Computed properties of Ba3SrRh2O9 (P-3m1)

This crystal was derived from Ba4Ir2O9 (P-3m1; itself a constructed crystal) by replacing 25% of the Ba by Sr in an ordered pattern, then replacing Ir by Rh.

VASP relaxed the cell in r2SCAN, with PBE PAW potentials (O, Sr_sv, Rh_pv, Ba_sv_GW), a 520 eV cutoff, Gaussian smearing of 0.1 eV. A copy was also relaxed with PBEsol (Quantum ESPRESSO).

Computing times, on virtual CPUs of a shared AMD EPYC server
Method | k-points | One run
r2SCAN (VASP) | 7×7×4 | not given
r2SCAN (GPAW) | 7×7×4 | 11 min on 8 CPUs
PBEsol (Quantum ESPRESSO) | 7×7×4 | not given
v2-sregTM (VASP) | 7×7×4 | not given
HSE06 (VASP) | 4×4×2 | not given
PBEsol+DMFT (w2dynamics) | 8×8×4 | not given
One run is the wall time to compute the 15-atom cell from scratch, at fixed geometry with those k-points, plus any analysis of its bands, orbitals and charges, which differs between methods. DMFT's k-points and times are for primitive cells, which can have fewer atoms, and one run covers its bands and all the iterations of its loop.

A machine-learned potential finds that this structure, once disturbed, distorts and gains at least 7 meV per atom. r2SCAN tends to overstate a metal's moments. r2SCAN often misses the gap of magnetic compounds like this one. Bulk Ba3SrRh2O9 was computed with parallel spins. At its relaxed geometry under PBEsol, one antiparallel start ends about 75 meV per magnetic atom higher, and no other order was tried. That test may not hold for r2SCAN, which finds much larger moments.

The crystal is trigonal (P-3m1). Its primitive cell in POSCAR format:
Ba3SrRh2O9
1.0
5.7572 0 0
-2.8786 4.9858 0
0 0 8.1332
O Sr Ba Rh
9 1 3 2
Direct
0.5 0 0
0 0.5 0
0.5 0.5 0
0.1756 0.8244 0.7258
0.8244 0.1756 0.2742
0.1756 0.3511 0.7258
0.8244 0.6489 0.2742
0.6489 0.8244 0.7258
0.3511 0.1756 0.2742
0 0 0
0 0 0.5
0.3333 0.6667 0.2645
0.6667 0.3333 0.7355
0.3333 0.6667 0.8544
0.6667 0.3333 0.1456

Property | r2SCAN | PBEsol
Formation energy (eV/atom) | −2.052 | −1.867
Spin moment per atom (μB) | 0.27 | 0.27
Volume per atom (Å³) | 15.56 | 15.41

It has no band gap in r2SCAN, and the states at the Fermi level are mainly Rh d and O p. Dynamical mean-field theory (PBEsol+DMFT in w2dynamics; U = 4.5 eV and J = 0.67 eV on Rh d; a static U of 8 eV on O p) describes the paramagnet at 600 K. Such results depend on U and J, and some true Mott insulators stay metals. The paramagnet is a bad metal, in which d electrons of Rh scatter too strongly to form quasiparticles, so it has no mass enhancement. It has unscreened d moments of up to 1.2 μB.

At 0 K, the machine-learned potential PET-OMat-S finds it unstable, with imaginary vibration at the zone centre (down to 118i cm⁻¹).